Relaxed structures from a DFT study of C on Si's site next to a vacancy of N in Si3N4 (P63/m)

They can include metastable forms, forms that only their symmetry keeps from distorting, and reference structures, such as a clean host or a free molecule. Many lattices were held, and may come from another functional. Learned potentials proposed many of the starting structures, and made any amorphous part.

A supercell with the defect (1 C, 47 N and 35 Si atoms, charge +1), relaxed in r2SCAN:
83
Lattice="3.8027 -6.5865 -5.8122 3.8027 6.5865 -5.8122 7.6055 0 5.8122" pbc="T T T"
N 6.261 -1.959 -9.456
N 10.046 -0.217 -9.447
N 6.578 2.172 -9.363
Si 5.404 -1.523 -7.996
Si 10.027 -1.162 -8.003
N 5.225 0.217 -7.968
N 8.987 1.935 -8
Si 7.433 2.637 -7.905
Si 9.802 1.494 -6.563
Si 7.813 -2.68 -6.54
N 6.223 -1.983 -6.537
N 9.994 -0.22 -6.535
Si 5.175 1.117 -6.493
N 6.744 2.013 -6.309
N 5.167 -4.632 -5.08
N 3.771 -2.223 -5.055
N 8.612 -2.177 -5.078
N 11.419 -2.197 -5.115
Si 5.367 -1.575 -5.083
Si 13.01 -1.51 -5.087
Si 10.026 -1.178 -5.085
N 5.159 0.143 -5.086
N 12.808 0.216 -5.07
N 8.804 1.905 -5.088
C 7.432 1.99 -5.085
N 4.949 4.391 -5.095
Si 6.427 5.403 -5.093
Si 3.575 -3.937 -5.049
N 6.75 2.017 -3.858
Si 5.174 1.116 -3.678
N 11.37 2.201 -3.667
Si 4.058 3.931 -3.656
N 9.945 4.593 -3.666
Si 6.029 -5.087 -3.648
N 7.607 -4.387 -3.622
N 10.404 -4.396 -3.649
Si 7.797 -2.673 -3.622
N 6.195 -2.001 -3.62
N 2.41 -0.205 -3.628
N 9.982 -0.216 -3.637
Si 12.773 1.163 -3.614
Si 9.806 1.497 -3.615
N 3.843 2.205 -3.646
Si 7.452 2.648 -2.267
N 7.599 4.368 -2.273
Si 11.202 -3.912 -2.177
N 8.58 -2.157 -2.156
N 11.407 -2.189 -2.186
Si 5.367 -1.53 -2.168
Si 2.398 -1.156 -2.177
Si 10.01 -1.164 -2.168
N 5.239 0.209 -2.206
N 9.014 1.961 -2.175
N 4.834 4.4 -2.18
Si 9.194 5.075 -2.187
N 3.767 -2.226 -2.074
Si 5.199 1.174 -0.752
N 6.613 2.181 -0.808
Si 8.969 -5.423 -0.715
N 7.561 -4.385 -0.686
N 10.375 -4.407 -0.714
Si 7.754 -2.654 -0.705
N 6.13 -2.006 -0.692
N 2.432 -0.211 -0.731
N 10.012 -0.206 -0.721
Si 2.215 1.51 -0.721
Si 9.852 1.519 -0.716
N 3.805 2.196 -0.734
N 11.453 2.209 -0.727
Si 11.651 3.937 -0.716
N 10.047 4.624 -0.726
N 8.583 -2.15 0.728
Si 5.218 -1.487 0.726
Si 10.01 -1.16 0.733
N 5.253 0.255 0.712
N 9.007 1.977 0.723
Si 7.411 2.669 0.69
Si 7.757 -2.654 2.162
Si 5.197 1.175 2.176
Si 9.836 1.526 2.187
N 8.594 -2.167 3.61
N 5.204 0.215 3.637
N 8.988 1.969 3.636

A supercell with the defect (1 C, 47 N and 35 Si atoms, charge +1), relaxed in HSE06:
83
Lattice="3.8027 -6.5865 -5.8122 3.8027 6.5865 -5.8122 7.6055 0 5.8122" pbc="T T T"
N 6.26 -1.96 -9.457
N 10.046 -0.214 -9.449
N 6.578 2.17 -9.362
Si 5.404 -1.524 -7.996
Si 10.029 -1.161 -8.005
N 5.224 0.217 -7.967
N 8.986 1.937 -7.998
Si 7.431 2.636 -7.902
Si 9.801 1.494 -6.562
Si 7.814 -2.678 -6.54
N 6.223 -1.983 -6.538
N 9.995 -0.22 -6.536
Si 5.176 1.115 -6.491
N 6.746 2.009 -6.304
N 5.168 -4.628 -5.079
N 3.77 -2.224 -5.054
N 8.613 -2.176 -5.077
N 11.419 -2.198 -5.118
Si 5.366 -1.578 -5.083
Si 13.01 -1.512 -5.089
Si 10.028 -1.178 -5.086
N 5.158 0.141 -5.084
N 12.808 0.215 -5.069
N 8.798 1.902 -5.088
C 7.43 1.985 -5.084
N 4.949 4.395 -5.095
Si 6.427 5.408 -5.094
Si 3.574 -3.937 -5.048
N 6.751 2.012 -3.862
Si 5.174 1.115 -3.678
N 11.368 2.201 -3.667
Si 4.059 3.932 -3.657
N 9.946 4.595 -3.668
Si 6.029 -5.083 -3.647
N 7.607 -4.385 -3.619
N 10.404 -4.397 -3.65
Si 7.799 -2.672 -3.621
N 6.196 -2 -3.62
N 2.411 -0.204 -3.629
N 9.984 -0.216 -3.638
Si 12.772 1.162 -3.613
Si 9.805 1.496 -3.616
N 3.845 2.207 -3.647
Si 7.451 2.647 -2.27
N 7.598 4.367 -2.281
Si 11.201 -3.912 -2.177
N 8.582 -2.158 -2.155
N 11.407 -2.19 -2.187
Si 5.366 -1.531 -2.167
Si 2.4 -1.154 -2.178
Si 10.012 -1.163 -2.169
N 5.237 0.209 -2.205
N 9.013 1.96 -2.175
N 4.834 4.402 -2.18
Si 9.193 5.074 -2.189
N 3.766 -2.226 -2.068
Si 5.196 1.175 -0.752
N 6.611 2.182 -0.81
Si 8.967 -5.423 -0.714
N 7.559 -4.385 -0.683
N 10.375 -4.409 -0.714
Si 7.755 -2.654 -0.704
N 6.131 -2.004 -0.691
N 2.432 -0.208 -0.732
N 10.013 -0.205 -0.723
Si 2.215 1.514 -0.721
Si 9.854 1.521 -0.716
N 3.805 2.198 -0.735
N 11.455 2.21 -0.726
Si 11.652 3.938 -0.715
N 10.046 4.622 -0.729
N 8.585 -2.152 0.729
Si 5.219 -1.484 0.726
Si 10.011 -1.159 0.732
N 5.25 0.258 0.712
N 9.007 1.977 0.723
Si 7.411 2.669 0.689
Si 7.758 -2.654 2.162
Si 5.196 1.175 2.177
Si 9.838 1.528 2.187
N 8.595 -2.167 3.611
N 5.202 0.215 3.638
N 8.988 1.97 3.636

A supercell with the defect (1 C, 47 N and 35 Si atoms, charge +1), relaxed in PBEsol:
83
Lattice="3.8027 -6.5865 -5.8122 3.8027 6.5865 -5.8122 7.6055 0 5.8122" pbc="T T T"
N 6.271 -1.968 -9.456
N 10.056 -0.208 -9.452
N 6.563 2.173 -9.361
Si 5.411 -1.536 -7.996
Si 10.037 -1.147 -8.003
N 5.225 0.206 -7.968
N 8.976 1.941 -8.002
Si 7.414 2.637 -7.9
Si 9.795 1.514 -6.56
Si 7.829 -2.684 -6.539
N 6.232 -1.995 -6.538
N 9.997 -0.204 -6.534
Si 5.169 1.109 -6.493
N 6.734 2.015 -6.305
N 5.156 -4.622 -5.079
N 3.77 -2.222 -5.053
N 8.625 -2.175 -5.078
N 11.418 -2.198 -5.12
Si 5.374 -1.591 -5.083
Si 13.015 -1.525 -5.087
Si 10.035 -1.164 -5.085
N 5.157 0.131 -5.086
N 12.804 0.204 -5.07
N 8.794 1.928 -5.088
C 7.419 2.001 -5.085
N 4.97 4.391 -5.096
Si 6.451 5.4 -5.093
Si 3.558 -3.934 -5.046
N 6.739 2.019 -3.862
N 10.39 -4.401 -3.65
Si 5.168 1.108 -3.678
N 11.371 2.204 -3.671
Si 4.075 3.932 -3.658
N 9.947 4.574 -3.669
Si 6.023 -5.076 -3.649
N 7.607 -4.389 -3.62
Si 7.813 -2.677 -3.621
N 6.203 -2.015 -3.62
N 2.42 -0.189 -3.627
N 9.985 -0.2 -3.639
Si 12.763 1.152 -3.614
Si 9.798 1.517 -3.62
N 3.845 2.209 -3.646
Si 7.432 2.647 -2.271
N 7.597 4.368 -2.28
Si 11.186 -3.91 -2.177
N 11.407 -2.188 -2.19
N 8.591 -2.15 -2.155
Si 5.372 -1.546 -2.168
Si 2.408 -1.142 -2.177
Si 10.019 -1.148 -2.169
N 5.241 0.195 -2.207
N 9.004 1.973 -2.174
N 4.848 4.402 -2.18
Si 9.2 5.058 -2.186
N 3.765 -2.225 -2.063
Si 5.188 1.157 -0.75
N 6.597 2.177 -0.808
Si 8.96 -5.434 -0.716
N 7.563 -4.382 -0.685
N 10.362 -4.408 -0.714
Si 7.767 -2.653 -0.705
N 6.132 -2.027 -0.69
N 2.443 -0.202 -0.726
N 10.021 -0.189 -0.722
Si 2.208 1.521 -0.719
Si 9.849 1.538 -0.717
N 3.804 2.193 -0.733
N 11.456 2.213 -0.73
Si 11.668 3.939 -0.715
N 10.056 4.613 -0.726
N 8.595 -2.141 0.728
Si 5.207 -1.517 0.726
Si 10.021 -1.144 0.732
N 5.247 0.232 0.712
N 8.999 1.99 0.724
Si 7.394 2.67 0.688
Si 7.77 -2.653 2.16
Si 5.187 1.157 2.176
Si 9.833 1.543 2.187
N 8.604 -2.16 3.608
N 5.202 0.2 3.638
N 8.979 1.977 3.637

A supercell with the defect (1 C, 47 N and 35 Si atoms, charge +1), relaxed in RPBE:
83
Lattice="3.8027 -6.5865 -5.8122 3.8027 6.5865 -5.8122 7.6055 0 5.8122" pbc="T T T"
N 6.274 -1.962 -9.457
N 10.055 -0.212 -9.453
N 6.566 2.171 -9.362
Si 5.412 -1.533 -7.997
Si 10.035 -1.149 -8.003
N 5.229 0.208 -7.968
N 8.975 1.934 -8.003
Si 7.417 2.634 -7.902
Si 9.797 1.512 -6.561
Si 7.826 -2.683 -6.539
N 6.232 -1.991 -6.538
N 9.994 -0.206 -6.534
Si 5.17 1.11 -6.493
N 6.735 2.015 -6.308
N 5.155 -4.63 -5.08
N 3.769 -2.224 -5.053
N 8.621 -2.171 -5.077
N 11.419 -2.197 -5.12
Si 5.372 -1.589 -5.083
Si 13.016 -1.521 -5.088
Si 10.033 -1.165 -5.085
N 5.158 0.132 -5.086
N 12.809 0.207 -5.07
N 8.799 1.929 -5.088
C 7.422 1.999 -5.085
N 4.975 4.388 -5.096
Si 6.457 5.396 -5.093
Si 3.561 -3.937 -5.047
N 6.74 2.019 -3.858
Si 6.024 -5.081 -3.65
N 10.394 -4.403 -3.65
Si 5.169 1.108 -3.677
N 11.372 2.205 -3.67
Si 4.076 3.933 -3.659
N 9.941 4.575 -3.671
N 7.608 -4.39 -3.62
Si 7.81 -2.675 -3.621
N 6.201 -2.012 -3.62
N 2.417 -0.192 -3.627
N 9.982 -0.201 -3.639
Si 12.766 1.154 -3.615
Si 9.8 1.515 -3.619
N 3.845 2.209 -3.644
Si 7.435 2.646 -2.269
N 7.597 4.367 -2.281
Si 11.189 -3.912 -2.177
N 11.408 -2.188 -2.191
N 8.585 -2.144 -2.155
Si 5.37 -1.545 -2.167
Si 2.404 -1.144 -2.177
Si 10.017 -1.149 -2.17
N 5.246 0.196 -2.207
N 9.004 1.969 -2.174
N 4.844 4.405 -2.179
Si 9.2 5.06 -2.186
N 3.763 -2.227 -2.06
N 6.601 2.175 -0.807
Si 8.963 -5.433 -0.716
N 7.564 -4.382 -0.686
N 10.365 -4.41 -0.714
Si 7.762 -2.649 -0.704
N 6.126 -2.027 -0.688
N 2.441 -0.206 -0.726
N 10.018 -0.191 -0.722
Si 5.191 1.157 -0.75
Si 2.208 1.516 -0.719
Si 9.849 1.535 -0.716
N 3.805 2.192 -0.732
N 11.456 2.214 -0.731
Si 11.668 3.941 -0.714
N 10.058 4.618 -0.725
N 8.588 -2.133 0.728
Si 5.199 -1.516 0.726
Si 10.018 -1.146 0.732
N 5.254 0.233 0.712
N 8.999 1.985 0.724
Si 7.397 2.668 0.689
Si 7.765 -2.65 2.159
Si 5.19 1.158 2.176
Si 9.833 1.54 2.188
N 8.597 -2.154 3.607
N 5.207 0.201 3.638
N 8.978 1.971 3.638
